Relaxed crystal structures

BaBi (P-62m), relaxed in r2SCAN+rVV10:
{"group": "P-62m", "cell": {"a": 9.488, "c": 6.905}, "sites": [["Ba", "3f", 0.3221, 0, 0], ["Ba", "3g", 0.6561, 0, 0.5], ["Bi", "2e", 0, 0, 0.2766], ["Bi", "4h", "1/3", "2/3", 0.228]]}

Ba3Bi4 (Fdd2), relaxed in r2SCAN+rVV10:
{"group": "Fdd2", "cell": {"a": 16.845, "b": 20.448, "c": 6.749}, "sites": [["Ba", "8a", 0, 0, 0], ["Ba", "16b", 0.0069, 0.3352, 0.0488], ["Bi", "16b", 0.4084, 0.9931, 0.9936], ["Bi", "16b", 0.3287, 0.0814, 0.2947]]}

Ba3Bi4 (P213), relaxed in r2SCAN+rVV10:
{"group": "P2_13", "cell": {"a": 10.523}, "sites": [["Ba", "4a", 0.0722, 0.0722, 0.0722], ["Ba", "4a", 0.566, 0.566, 0.566], ["Ba", "4a", 0.8293, 0.8293, 0.8293], ["Bi", "4a", 0.2829, 0.2829, 0.2829], ["Bi", "12b", 0.366, 0.006, 0.2538]]}

BaBi3 (C2/m), relaxed in r2SCAN+rVV10:
{"group": "C2/m", "cell": {"a": 11.123, "b": 8.667, "c": 6.686, "beta": 112.42}, "sites": [["Ba", "4i", 0.6644, 0, 0.3098], ["Bi", "4i", 0.0222, 0, 0.2363], ["Bi", "8j", 0.8612, 0.2899, 0.2116]]}

Ba3N2 (R-3c), relaxed in r2SCAN+rVV10:
{"group": "R-3c", "cell": {"a": 7.021, "c": 18.241}, "sites": [["Ba", "18e", 0.2976, 0, 0.25], ["N", "12c", 0, 0, 0.3592]]}

BaBi2 (P21/c), no spin, relaxed in r2SCAN+rVV10:
{"group": "P2_1/c", "cell": {"a": 7.396, "b": 13.795, "c": 9.14, "beta": 128.96}, "sites": [["Ba", "2a", 0, 0, 0], ["Ba", "4e", 0.6707, 0.1837, 0.3708], ["Bi", "4e", 0.0999, 0.2003, 0.2965], ["Bi", "4e", 0.4522, 0.0773, 0.6185], ["Bi", "4e", 0.3138, 0.1029, 0.8689]]}

Ba5Bi6 (Fdd2), relaxed in r2SCAN+rVV10:
{"group": "Fdd2", "cell": {"a": 16.115, "b": 34.675, "c": 6.702}, "sites": [["Ba", "8a", 0, 0, 0], ["Ba", "16b", 0.0098, 0.1982, 0.1319], ["Ba", "16b", -0.0275, 0.3931, 0.103], ["Bi", "16b", 0.4334, 0.1983, 0.1368], ["Bi", "16b", 0.377, 0.789, 0.1533], ["Bi", "16b", 0.4469, 0.5959, 1.1052]]}

Ba5Bi4 (Cmce), no spin, relaxed in r2SCAN+rVV10:
{"group": "Cmce", "cell": {"a": 18.035, "b": 9.2, "c": 9.244}, "sites": [["Ba", "4a", 0, 0, 0], ["Ba", "16g", 0.146, 0.6689, 0.165], ["Bi", "8d", 0.199, 0, 0], ["Bi", "8f", 0, 0.3825, 0.1176]]}
